Relaxed point defects in Ba8ZrTi7O24 (I4mm)

Each is one defect in a periodic cell, named by the atoms that it adds and removes. Nearby atoms may have rearranged, and its site needn't be the most stable one. Unless it was free, the lattice is the bulk crystal's, which may come from another functional.

One interstitial H atom (Ba8HO24Ti7Zr), relaxed in r2SCAN with the lattice free:
41
Lattice="-0.0018 8.0338 0.0149 4.0719 -4.0015 8.0919 16.2927 0.029 16.1945" pbc="T T T"
O 1.977 4.045 1.98
O 6.042 0.004 6.022
O 4.071 2.021 6.026
Ti 3.982 4.024 6.033
Ti 4.148 -0.032 6.072
O 4.068 6.048 6.053
O 4.069 0.006 8.042
Ba 5.98 2.004 8.019
Ba 6.082 5.997 8.037
O 4.092 4.034 8.065
H 8.184 3.112 8.293
O 8.185 2.149 9.955
Zr 8.147 0.051 10.055
O 6.181 4.064 10.126
O 8.181 5.984 10.097
Ti 8.023 4.089 10.278
Ba 10.199 2.055 12.12
O 8.134 4.022 12.12
Ba 10.189 6.031 12.148
O 8.158 0.065 12.157
Ti 12.127 0.055 13.983
O 10.246 0.021 14.111
O 12.221 1.984 14.115
Ti 12.301 4.083 14.13
O 12.222 6.05 14.159
O 12.243 0.042 16.136
Ba 14.269 1.996 16.128
O 12.201 4.022 16.074
Ba 14.394 6.011 16.118
Ti 16.185 -0.012 18.188
O 14.336 0.056 18.196
O 16.315 2.076 18.175
Ti 16.292 3.972 18.153
O 14.335 4.071 18.171
O 16.311 6.105 18.188
Ba 18.272 -1.957 20.222
O 16.288 0.049 20.208
Ba 18.287 2.047 20.247
O 16.296 4.039 20.21
O 18.28 0.035 22.22
O 18.383 4.054 22.226

One interstitial Ag atom (AgBa16O48Ti14Zr2, charge +1), loosely relaxed in r2SCAN:
81
Lattice="4.0049 -4.0049 8.2191 -4.0049 4.0049 8.2191 -8.0097 -8.0097 0" pbc="T T T"
O -0.024 -1.966 2.001
O -1.968 -0.022 1.997
Ag -6.066 -6.068 2.057
Zr -3.977 -3.977 2.06
Ti -0.092 -0.095 2.126
O -7.987 -7.985 3.984
Ba -6.023 -9.978 4.136
Ba -9.978 -6.024 4.135
Ba -1.988 -6.01 4.127
O -4.022 -4.018 4.123
Ba -1.984 -1.984 4.132
Ba -5.984 -5.986 4.672
O -2.013 -3.997 6.11
O -3.996 -2.011 6.114
O -0.019 -2.007 6.102
O -2.006 -0.019 6.099
O -6.04 -8.049 6.171
O -8.048 -6.04 6.176
O -3.969 -6.04 6.195
O -6.041 -3.969 6.193
Ti -3.897 -3.897 6.221
Ti 0.059 -3.947 6.24
Ti -3.95 0.058 6.24
Ti -3.959 -7.959 6.251
Ti -7.957 -3.956 6.251
Ti 0 0.002 6.259
O -3.96 -8.04 8.08
O -8.043 -3.957 8.08
O -3.971 -3.968 8.119
O 0.009 -3.995 8.067
O -3.997 0.011 8.066
O -0.02 -0.019 8.104
Ba -5.961 -10.034 8.195
Ba -10.034 -5.96 8.195
Ba -2.002 -5.953 8.198
Ba -5.956 -2.001 8.2
Ba -2.012 -2.012 8.239
Ba -5.952 -5.952 8.258
O -4.216 -9.953 10.212
O -5.928 -7.917 10.194
O -2.056 -7.811 10.177
O -7.919 -5.928 10.199
O -3.998 -5.937 10.228
O 0.053 -5.917 10.193
O -9.957 -4.215 10.209
O -5.942 -3.997 10.224
O -1.958 -3.981 10.226
O -7.814 -2.055 10.181
O 0.048 -2.061 10.2
O -3.983 -1.955 10.23
O -5.919 0.056 10.189
O -2.063 0.052 10.197
Zr -8.007 -8.008 10.291
Ti -4.027 -4.029 10.339
Ti -4.027 -8.02 10.374
Ti -8.017 -4.028 10.374
Ti -0.04 -4 10.386
Ti -4.001 -0.043 10.387
O -3.967 -8.033 12.214
O -8.033 -3.967 12.213
O -3.978 -3.974 12.222
O 0.012 -4.005 12.231
O -4.007 0.014 12.232
Ba -5.98 -5.982 12.291
Ba -2.005 -5.992 12.345
Ba -2.002 -2.003 12.333
O -0.018 -0.015 12.324
O -3.986 -6.035 14.239
O -6.034 -3.988 14.237
O -6.03 -8.039 14.262
O -8.038 -6.027 14.266
O -2.019 -4.002 14.302
O -4.002 -2.02 14.306
O -0.013 -2.035 14.321
O -2.038 -0.015 14.318
Ti -7.992 -7.997 14.371
Ti -3.91 -3.907 14.372
Ba -5.986 -5.984 15.872
O -7.99 -7.987 16.279
O -4.012 -4.01 16.259
Ba -1.962 -1.961 16.417

One interstitial Ag atom (AgBa16O48Ti14Zr2, charge +3), loosely relaxed in r2SCAN:
81
Lattice="4.0049 -4.0049 8.2191 -4.0049 4.0049 8.2191 -8.0097 -8.0097 0" pbc="T T T"
Zr -4.032 -4.025 2.033
Ti -7.953 -7.92 2.05
Ba -1.949 -1.94 3.478
O -7.999 -7.99 3.907
Ba -6.04 -9.976 4.094
Ba -9.987 -6.028 4.095
Ba -6.021 -6.007 4.094
Ba -1.997 -5.983 4.106
O -4.005 -3.991 4.073
O -6.027 -8.001 6.081
O -8.01 -6.019 6.084
O -4.009 -5.994 6.095
O -6.008 -3.996 6.092
O -2 -3.978 6.081
O -3.989 -1.987 6.082
Ag -2.003 -1.992 6.108
O -0.018 -1.974 6.056
O -1.982 -0.007 6.052
Ti -3.967 -8.019 6.239
Ti -7.89 -7.88 6.23
Ti -4.122 -4.109 6.187
Ti 0.097 -4.086 6.246
Ti -8.033 -3.952 6.238
Ti -4.097 0.108 6.243
O -4.011 -7.982 8.045
O -7.995 -3.999 8.045
O -8.004 -7.995 8.076
O -4.008 -3.995 8.065
O -0.028 -3.963 8.06
O -3.971 -0.021 8.058
Ba -5.987 -10.02 8.208
Ba -10.029 -5.975 8.21
Ba -5.972 -5.96 8.248
Ba -2.041 -5.95 8.222
Ba -5.96 -2.031 8.219
Ba -2.063 -2.058 8.753
O -0.011 -5.929 10.112
O 2.02 -3.951 10.115
O -5.937 -0.01 10.105
O -3.958 2.007 10.12
O -3.983 -9.995 10.183
O -5.922 -7.997 10.19
O -2.083 -7.994 10.16
O -4.011 -5.984 10.246
O -7.997 -5.915 10.198
O -9.996 -3.978 10.18
O -5.986 -4.006 10.242
O -7.998 -2.073 10.165
Zr -7.973 -7.965 10.316
O -2.003 -4.035 10.304
O 0.023 -2.051 10.255
O -4.042 -2.012 10.305
O -2.056 0.026 10.253
Ti -4 -7.99 10.386
Ti -8.023 -3.99 10.386
Ti -4.075 -4.043 10.422
Ti -0.013 -3.99 10.367
Ti -3.996 0.012 10.361
O -3.993 -8.008 12.219
O -8.022 -3.983 12.221
O 0.042 -4.025 12.201
O -4.034 0.049 12.197
Ba -6 -5.986 12.348
Ba -1.991 -5.989 12.326
O -4.024 -4.014 12.271
O -7.996 -7.985 12.354
Ba -2.012 -1.998 12.377
O -5.994 -7.996 14.316
O -8.007 -5.98 14.32
O -4.001 -5.996 14.311
O -6.005 -3.99 14.309
O -1.988 -4.001 14.31
O -4.012 -1.979 14.313
O 0.013 -2.016 14.324
O -2.029 0.025 14.32
Ti -7.948 -7.938 14.392
Ti -4.046 -4.031 14.422
O -7.986 -7.975 16.271
O -4.015 -4.006 16.261
Ba -6.024 -6.013 16.423
Ba -1.963 -1.955 16.377

One interstitial Ag atom (AgBa16O48Ti14Zr2, charge +2, atomic moments summing to 0.9 μB), loosely relaxed in r2SCAN:
81
Lattice="4.0049 -4.0049 8.2191 -4.0049 4.0049 8.2191 -8.0097 -8.0097 0" pbc="T T T"
Ag -6.058 -6.053 2.038
Zr -3.945 -3.943 2.069
Ti -0.074 -0.08 2.167
O -0.005 -0.003 4.009
Ba -6.004 -9.968 4.143
Ba -9.966 -6.003 4.144
Ba -1.981 -5.994 4.145
O -4.015 -4.014 4.119
Ba -5.992 -1.981 4.144
Ba -1.983 -1.984 4.166
Ba -5.982 -5.983 4.659
O -2.013 -4.001 6.122
O -3.997 -2.015 6.126
O -0.015 -2.016 6.111
O -2.011 -0.019 6.108
O -6.044 -8.046 6.169
O -8.044 -6.05 6.174
O -3.973 -6.037 6.199
O -6.033 -3.975 6.197
Ti -3.901 -3.898 6.238
Ti -8.004 -7.998 6.267
Ti -3.953 -7.953 6.252
Ti -7.956 -3.949 6.251
Ti 0.064 -3.936 6.251
Ti -3.941 0.068 6.251
O -3.964 -8.04 8.082
O -8.042 -3.961 8.081
O -3.979 -3.978 8.137
O 0.014 -4 8.077
O -4.002 0.015 8.077
O -0.016 -0.017 8.111
Ba -5.938 -10.031 8.193
Ba -1.996 -5.958 8.187
Ba -10.033 -5.938 8.193
Ba -5.958 -1.996 8.187
Ba -2.006 -2.004 8.221
Ba -5.952 -5.949 8.256
O -4.122 -10.047 10.214
O -5.933 -7.988 10.193
O -2.06 -7.944 10.159
O -4.007 -6.011 10.23
O -7.992 -5.931 10.198
O 0.005 -5.924 10.189
O -10.055 -4.118 10.211
O -6.016 -4.005 10.226
O -2.016 -4.002 10.224
O 2.005 -4.031 10.224
O -7.948 -2.058 10.166
O 0.012 -2.075 10.196
O -4.004 -2.008 10.229
O -5.926 0.009 10.183
O -2.078 0.016 10.19
O -4.035 2.012 10.229
Ti -3.92 -3.927 10.337
Zr -0.008 -0.005 10.289
Ti -4.043 -7.898 10.373
Ti -7.895 -4.041 10.374
Ti 0.029 -3.987 10.382
Ti -3.989 0.015 10.383
O -3.962 -8.027 12.205
O -8.029 -3.961 12.207
O -3.983 -3.981 12.202
O 0.013 -4.007 12.214
O -4.008 0.013 12.214
Ba -5.97 -5.969 12.302
Ba -1.988 -1.989 12.348
O -0.015 -0.013 12.313
O -3.977 -6.034 14.239
O -6.031 -3.979 14.236
O -6.017 -8.036 14.253
O -8.035 -6.022 14.256
O -2.016 -4.001 14.297
O -3.997 -2.019 14.301
O -0.007 -2.039 14.313
O -2.035 -0.012 14.309
Ti -7.995 -7.988 14.367
Ti -3.901 -3.897 14.383
Ba -5.984 -5.982 15.838
O -8.001 -8 16.249
O -4 -4.001 16.259
Ba -1.95 -1.949 16.404
